Relaxed structures: Pnma LaYO3(001) on P42/mnm GeO2(110)

1 cell of LaYO3(001) on 3 of GeO2(110), with [100] along [1-10]; the film is strained by +2.4% and +1.6% in the plane and −1.7% along its normal. The learned potential PET-MAD placed the film on the substrate, for up to three pairs of terminations. DFT then relaxed up to 6 Å on each side of the interface, with the rest of the substrate held and the rest of the film rigid, and the same atoms of each slab alone.

The interface (36 Ge, 14 La, 114 O and 14 Y atoms), relaxed in r2SCAN+rVV10:
178
Lattice="0 6.2219 0 -8.6258 0 0 0 0 51.2" pbc="T T F"
O -5.753 0.003 6.733
O -2.878 0.003 6.733
O -0.003 0.003 6.733
O -7.189 1.957 7.831
O -4.314 1.957 7.831
O -1.438 1.957 7.831
O -7.19 4.259 7.822
O -4.315 4.259 7.822
O -1.44 4.259 7.822
Ge -7.191 6.22 7.807
Ge -4.315 6.22 7.807
Ge -1.44 6.22 7.807
Ge -5.752 3.109 8.117
Ge -2.877 3.109 8.117
Ge -0.002 3.109 8.117
O -5.75 6.217 9.173
O -2.875 6.217 9.173
O 0 6.217 9.173
O -5.751 3.111 9.914
O -2.876 3.111 9.914
O -0.001 3.111 9.914
Ge -5.751 6.221 11.045
Ge -2.876 6.221 11.045
Ge 0 6.221 11.045
O -7.189 1.223 11.099
O -4.313 1.223 11.099
O -1.438 1.223 11.099
O -7.188 4.997 11.103
O -4.313 4.997 11.103
O -1.438 4.997 11.103
Ge -7.188 3.11 11.154
Ge -4.313 3.11 11.154
Ge -1.438 3.11 11.154
O -5.751 3.111 12.31
O -2.875 3.111 12.31
O 0 3.111 12.31
O -5.751 0 13.001
O -2.875 0 13.001
O 0 0 13.001
Ge -7.188 0 14.211
Ge -4.313 0 14.211
Ge -1.438 0 14.211
O -7.188 1.901 14.211
O -4.313 1.901 14.211
O -1.438 1.901 14.211
Ge -5.751 3.111 14.211
Ge -2.875 3.111 14.211
Ge 0 3.111 14.211
O -7.188 4.321 14.211
O -4.313 4.321 14.211
O -1.438 4.321 14.211
O -5.751 0 15.421
O -2.875 0 15.421
O 0 0 15.421
O -5.751 3.111 16.112
O -2.875 3.111 16.112
O 0 3.111 16.112
Ge -5.751 0 17.322
Ge -2.875 0 17.322
Ge 0 0 17.322
O -7.188 1.21 17.322
O -4.313 1.21 17.322
O -1.438 1.21 17.322
Ge -7.188 3.111 17.322
Ge -4.313 3.111 17.322
Ge -1.438 3.111 17.322
O -7.188 5.012 17.322
O -4.313 5.012 17.322
O -1.438 5.012 17.322
O -5.751 3.111 18.532
O -2.875 3.111 18.532
O 0 3.111 18.532
O -5.751 0 19.223
O -2.875 0 19.223
O 0 0 19.223
Ge -4.308 0.005 20.443
Ge -1.442 0.005 20.442
O -7.188 1.9 20.433
O -4.316 1.904 20.409
O -1.435 1.904 20.41
Ge -5.748 3.112 20.414
Ge -2.875 3.108 20.419
Ge -0.003 3.112 20.414
O -7.188 4.317 20.423
O -4.306 4.324 20.434
O -1.444 4.323 20.433
Ge -7.189 6.218 20.433
O -2.875 0.061 21.662
O -5.75 6.21 21.651
O -0.001 6.209 21.652
O -5.738 3.101 22.3
O -2.876 3.062 22.311
O -0.013 3.1 22.301
Ge -7.188 3.002 23.462
Ge -4.301 3.152 23.513
Ge -1.451 3.151 23.515
O -7.188 4.91 23.495
O -4.248 5.026 23.518
O -1.503 5.025 23.519
Ge -2.875 0.124 23.611
O -7.189 1.139 23.563
O -4.377 1.244 23.579
O -1.374 1.244 23.578
Ge -8.625 6.13 23.565
Ge -5.752 6.131 23.564
O -8.618 3.086 24.749
O -5.758 3.087 24.748
O -2.877 3.148 24.78
O -5.718 5.949 25.392
O -0.033 5.943 25.393
O -2.874 0.455 25.469
Y -4.998 1.523 26.322
Y -0.732 1.52 26.33
La -7.183 4.446 26.37
La -2.87 4.793 26.685
O -7.183 1.898 27.147
O -4.427 3.288 27.636
O -1.323 3.28 27.639
O -4.411 0.276 28.124
O -1.328 0.269 28.126
O -7.186 5.036 28.652
La -2.866 1.817 29.203
La -7.175 1.253 29.382
Y -5.038 4.647 29.358
Y -0.703 4.639 29.359
O -2.872 4.3 30.056
O -0.097 2.756 30.447
O -5.644 2.778 30.461
O -0.107 5.849 31.127
O -5.667 5.897 31.09
O -2.863 1.153 31.465
La -7.184 4.321 32.101
Y -5.022 1.534 32.217
Y -0.708 1.533 32.221
La -2.86 4.971 32.338
O -7.182 1.913 32.972
O -4.391 3.402 33.341
O -1.321 3.434 33.318
O -4.381 0.285 33.975
O -1.314 0.326 34.008
O -7.182 5.023 34.349
La -2.858 1.861 34.984
Y -5.023 4.646 35.103
Y -0.71 4.646 35.102
La -7.184 1.209 35.221
O -2.865 4.264 35.857
O -0.103 2.74 36.199
O -5.658 2.78 36.226
O -0.107 5.849 36.895
O -5.667 5.897 36.858
O -2.863 1.153 37.233
La -7.184 4.321 37.869
Y -5.022 1.534 37.985
Y -0.708 1.533 37.989
La -2.86 4.971 38.106
O -7.182 1.913 38.74
O -4.391 3.402 39.109
O -1.321 3.434 39.086
O -4.381 0.285 39.743
O -1.314 0.326 39.776
O -7.177 5.004 40.15
La -2.87 1.927 40.706
Y -5.037 4.674 40.895
Y -0.695 4.68 40.895
La -7.191 1.187 41.042
O -2.864 4.319 41.635
O -5.288 2.56 41.695
O -0.448 2.572 41.703
O -5.692 5.952 42.672
O -0.042 5.953 42.678
O -2.869 1.107 43.461
Y -5.03 1.789 43.648
Y -0.71 1.79 43.651
La -2.869 4.889 43.841
O -7.182 2.164 43.94
La -7.183 4.514 43.943
O -4.813 3.822 44.481
O -0.921 3.825 44.486

The strained slab of Pnma LaYO3(001) alone (14 La, 42 O and 14 Y atoms), relaxed in r2SCAN+rVV10:
70
Lattice="0 6.2219 0 -8.6258 0 0 0 0 32" pbc="T T F"
O -5.242 5.509 6.617
O -0.486 5.505 6.623
O -2.863 0.949 7.131
La -2.867 4.821 7.204
La -7.175 4.432 7.276
Y -5.012 1.316 7.462
Y -0.715 1.312 7.469
O -7.177 1.956 7.718
O -4.386 3.358 8.425
O -1.354 3.35 8.429
O -4.723 0.512 9.394
O -1.004 0.509 9.402
O -7.18 5.014 9.465
La -2.863 1.9 10.084
Y -5.016 4.638 10.218
Y -0.716 4.632 10.22
La -7.172 1.18 10.393
O -2.868 4.303 10.93
O -5.665 2.819 11.371
O -0.062 2.804 11.364
O -5.665 5.898 11.986
O -0.106 5.85 12.023
O -2.862 1.154 12.361
La -7.183 4.322 12.997
Y -5.021 1.535 13.113
Y -0.706 1.534 13.117
La -2.858 4.972 13.234
O -7.181 1.914 13.868
O -4.389 3.403 14.238
O -1.32 3.435 14.214
O -4.38 0.286 14.871
O -1.312 0.327 14.904
O -7.181 5.024 15.245
La -2.857 1.861 15.88
Y -5.021 4.646 15.999
Y -0.709 4.647 15.998
La -7.183 1.21 16.116
O -2.864 4.265 16.753
O -0.102 2.741 17.095
O -5.656 2.781 17.122
O -5.665 5.898 17.754
O -0.106 5.85 17.791
O -2.862 1.154 18.129
La -7.183 4.322 18.765
Y -5.021 1.535 18.881
Y -0.706 1.534 18.885
La -2.858 4.972 19.002
O -7.181 1.914 19.636
O -4.389 3.403 20.005
O -1.32 3.435 19.982
O -4.38 0.286 20.639
O -1.312 0.327 20.672
O -7.175 5.005 21.046
La -2.868 1.928 21.602
Y -5.036 4.675 21.791
Y -0.694 4.681 21.791
La -7.19 1.188 21.938
O -2.863 4.32 22.532
O -5.287 2.561 22.591
O -0.447 2.573 22.599
O -5.691 5.952 23.568
O -0.041 5.954 23.574
O -2.867 1.107 24.357
Y -5.029 1.79 24.544
Y -0.709 1.791 24.547
La -2.868 4.89 24.737
O -7.181 2.165 24.836
La -7.182 4.515 24.839
O -4.811 3.823 25.377
O -0.92 3.826 25.383
